Relaxed structures: P3121 AlPO4(10-10) on R-3 MnTiO3(01-12)

1 cell of AlPO4(10-10) on 2 of MnTiO3(01-12), with [1-210] along [2-1-10]; the film is strained by +4.5% and +2.2% in the plane and −2.6% along its normal. The learned potential PET-MAD placed the film on the substrate, for up to three pairs of terminations. DFT then relaxed up to 6 Å on each side of the interface, with the rest of the substrate held and the rest of the film rigid, and the same atoms of each slab alone.

The interface (15 Al, 20 Mn, 120 O, 15 P and 20 Ti atoms), relaxed in r2SCAN+rVV10:
190
Lattice="5.113 0 0 0 11.1252 0 0 0 56" pbc="T T F"
O 4.367 4.11 7.497
O 4.367 9.672 7.497
O 3.488 1.232 7.589
O 3.488 6.794 7.589
Mn 2.685 3.129 7.903
Mn 2.685 8.692 7.903
Ti 4.895 0.194 8.004
Ti 4.895 5.756 8.004
O 1.069 1.783 8.451
O 1.069 7.345 8.451
O 1.59 4.75 8.586
O 1.59 10.312 8.586
Ti 2.424 0.683 9.302
Mn 0.052 3.321 9.323
Ti 2.424 6.245 9.302
Mn 0.052 8.883 9.323
O 4.234 5.508 9.709
O 4.234 11.07 9.709
O 3.269 2.635 9.796
O 3.269 8.197 9.796
O 1.831 0.795 11.066
O 1.831 6.357 11.066
O 0.869 3.552 11.186
O 0.869 9.114 11.186
Ti 2.561 2.758 11.487
Mn 5.109 5.547 11.523
Ti 2.561 8.321 11.487
Mn 5.109 11.11 11.523
O 3.556 4.17 12.174
O 3.556 9.733 12.174
O 4.114 1.631 12.29
O 4.114 7.194 12.29
Mn 2.557 0.214 13.044
Ti 0 3.06 13.003
Mn 2.557 5.777 13.044
Ti 0 8.623 13.003
O 1.679 2.257 13.289
O 1.679 7.819 13.289
O 0.68 4.977 13.461
O 0.68 10.539 13.461
O 4.433 3.175 14.756
O 4.433 8.738 14.756
O 3.433 0.332 14.928
O 3.433 5.895 14.928
Mn 2.557 2.375 15.174
Ti 0 5.092 15.214
Mn 2.557 7.938 15.174
Ti 0 10.654 15.214
O 0.999 0.958 15.927
O 0.999 6.52 15.927
O 1.557 3.981 16.043
O 1.557 9.544 16.043
Mn 0 2.564 16.797
Ti 2.557 5.41 16.756
Mn 0 8.126 16.797
Ti 2.557 10.972 16.756
O 4.236 4.606 17.042
O 4.236 10.169 17.042
O 3.237 1.764 17.215
O 3.237 7.326 17.215
O 1.876 5.525 18.509
O 1.876 11.087 18.509
O 0.877 2.682 18.681
O 0.877 8.245 18.681
Mn 0 4.725 18.927
Mn 0 10.287 18.927
Ti 2.557 1.879 18.967
Ti 2.557 7.441 18.967
O 3.545 3.3 19.64
O 3.557 8.883 19.698
O 4.1 0.745 19.788
O 4.122 6.353 19.785
Ti 5.104 2.186 20.468
Mn 2.522 4.902 20.497
Ti 5.103 7.769 20.522
Mn 2.576 10.483 20.609
O 1.662 1.371 20.79
O 1.675 6.989 20.797
O 0.644 4.107 20.913
O 0.702 9.697 21.069
O 4.336 2.261 22.153
O 3.385 5.015 22.31
O 4.42 7.907 22.268
O 3.42 10.593 22.628
Mn 2.488 1.536 22.677
Ti 0.006 4.257 22.684
Mn 2.51 7.174 22.703
Ti 0.055 9.786 22.829
O 0.907 5.732 23.338
O 1.463 3.122 23.406
O 1.008 0.098 23.569
O 1.528 8.717 23.762
Mn 5.045 1.749 24.02
Ti 2.633 4.713 24.102
Mn 4.985 7.26 24.281
O 4.085 3.678 24.36
Ti 2.679 10.117 24.427
O 3.237 6.367 24.576
O 4.188 9.206 24.597
O 3.267 0.839 24.976
O 1.42 4.424 25.707
O 0.116 2.216 26.22
Al 3.62 1.484 26.53
P 1.046 3.351 26.652
O 2.271 9.97 26.806
O 2.375 2.643 27.201
O 3.957 0.372 27.844
O 0.556 3.933 27.985
P 2.994 10.298 28.079
O 3.798 9.129 28.696
Al 1.984 3.594 28.968
O 2.041 10.802 29.245
O 3.587 2.924 29.295
O 2.095 5.19 29.679
O 0.654 7.271 29.987
O 0.866 2.206 30.105
Al 4.347 8.321 30.138
P 4.433 2.523 30.483
P 1.799 6.419 30.548
Al 2.034 0.749 30.593
O 3.056 7.264 30.702
O 3.695 1.32 31.085
O 4.484 3.724 31.409
O 4.664 9.574 31.356
O 1.416 5.853 31.932
O 1.299 0.137 32.049
Al 0.425 4.532 32.51
P 0.419 10.095 32.509
O 1.295 8.926 32.971
O 1.412 3.207 33.085
O 4.636 10.623 33.627
O 4.538 5.234 33.749
O 3.319 2.06 34.215
O 3.519 7.492 34.223
P 1.925 2.655 34.417
Al 1.935 8.215 34.424
Al 4.492 0.853 34.725
P 4.482 6.41 34.73
O 0.965 1.572 34.928
O 0.762 7.007 34.935
O 1.982 3.834 35.397
O 2.078 9.573 35.517
O 3.972 5.853 36.06
O 3.856 0.137 36.177
Al 2.981 4.532 36.638
P 2.975 10.095 36.637
O 3.851 8.926 37.099
O 3.968 3.207 37.213
O 2.079 10.623 37.755
O 1.982 5.234 37.877
O 0.762 2.06 38.343
O 0.963 7.492 38.351
P 4.481 2.655 38.545
Al 4.492 8.215 38.552
Al 1.935 0.853 38.853
P 1.926 6.41 38.858
O 3.522 1.572 39.056
O 3.319 7.007 39.063
O 4.538 3.834 39.525
O 4.635 9.573 39.645
O 1.416 5.853 40.188
O 1.299 0.137 40.306
Al 0.425 4.532 40.766
P 0.419 10.095 40.765
O 1.295 8.926 41.227
O 1.412 3.207 41.341
O 4.644 10.586 41.905
O 4.561 5.214 42.053
O 3.23 1.909 42.419
O 3.526 7.473 42.4
P 1.887 2.573 42.651
Al 1.959 8.281 42.697
P 4.503 6.448 42.952
Al 4.419 0.754 43.061
O 0.825 1.645 43.211
O 0.809 6.977 43.205
O 2.095 3.732 43.674
O 2.12 9.553 43.817
O 3.942 5.963 44.339
O 3.777 0.147 44.522
Al 2.614 4.924 44.739
P 2.999 10.025 45.035
O 4.111 8.894 45.123
O 1.985 5.056 46.282
Al 4.489 7.741 46.298
O 2.252 10.215 46.278
O 1.01 7.3 46.387
O 3.315 6.93 47.208
P 1.883 6.324 47.26
O 1.345 5.99 48.566

The strained slab of P3121 AlPO4(10-10) alone (15 Al, 60 O and 15 P atoms), relaxed in r2SCAN+rVV10:
90
Lattice="5.113 0 0 0 11.1252 0 0 0 38.4" pbc="T T F"
O 1.624 3.147 7.459
O 4.776 2.073 8.669
P 0.944 2.938 8.726
Al 3.481 1.288 9.445
O 2.748 10.732 9.375
O 0.697 4.124 9.722
O 1.99 2.208 9.81
P 3.146 10.512 10.848
O 4.161 0.559 10.986
Al 1.794 3.702 11.043
O 3.71 9.133 11.148
O 3.524 3.289 11.454
O 1.975 10.802 11.831
O 1.715 5.189 12
O 0.634 2.384 12.392
O 0.619 7.43 12.366
Al 4.239 8.305 12.597
P 4.214 2.797 12.713
P 1.651 6.427 12.893
Al 1.752 0.973 12.972
O 3.013 7.116 13.011
O 3.36 1.686 13.344
O 4.308 3.958 13.688
O 4.467 9.645 13.743
O 1.228 5.958 14.299
O 1.111 0.242 14.416
Al 0.236 4.636 14.877
P 0.23 10.2 14.876
O 1.106 9.03 15.338
O 1.223 3.311 15.452
O 4.448 10.728 15.994
O 4.35 5.338 16.116
O 3.13 2.165 16.582
O 3.331 7.596 16.59
P 1.736 2.76 16.784
Al 1.747 8.32 16.791
Al 4.303 0.957 17.092
P 4.294 6.515 17.096
O 0.777 1.677 17.295
O 0.574 7.112 17.302
O 1.794 3.938 17.763
O 1.89 9.678 17.884
O 3.784 5.958 18.427
O 3.667 0.242 18.544
Al 2.793 4.636 19.005
P 2.787 10.2 19.004
O 3.663 9.03 19.466
O 3.78 3.311 19.58
O 1.891 10.728 20.122
O 1.794 5.338 20.244
O 0.574 2.165 20.71
O 0.774 7.596 20.718
P 4.293 2.76 20.912
Al 4.303 8.32 20.919
Al 1.747 0.957 21.22
P 1.738 6.515 21.224
O 3.334 1.677 21.423
O 3.131 7.112 21.43
O 4.35 3.938 21.891
O 4.447 9.678 22.012
O 1.228 5.958 22.555
O 1.111 0.242 22.672
Al 0.236 4.636 23.133
P 0.23 10.2 23.132
O 1.106 9.03 23.594
O 1.223 3.311 23.708
O 4.456 10.691 24.271
O 4.372 5.319 24.419
O 3.042 2.014 24.786
O 3.337 7.578 24.767
P 1.699 2.678 25.018
Al 1.771 8.386 25.064
P 4.315 6.553 25.318
Al 4.231 0.859 25.427
O 0.637 1.75 25.577
O 0.621 7.082 25.571
O 1.907 3.837 26.04
O 1.932 9.658 26.183
O 3.754 6.067 26.706
O 3.589 0.252 26.889
Al 2.425 5.029 27.106
P 2.81 10.13 27.402
O 3.923 8.999 27.489
O 1.797 5.161 28.649
O 2.064 10.32 28.644
Al 4.301 7.846 28.665
O 0.822 7.405 28.753
P 1.694 6.428 29.627
O 3.127 7.035 29.575
O 1.157 6.095 30.932
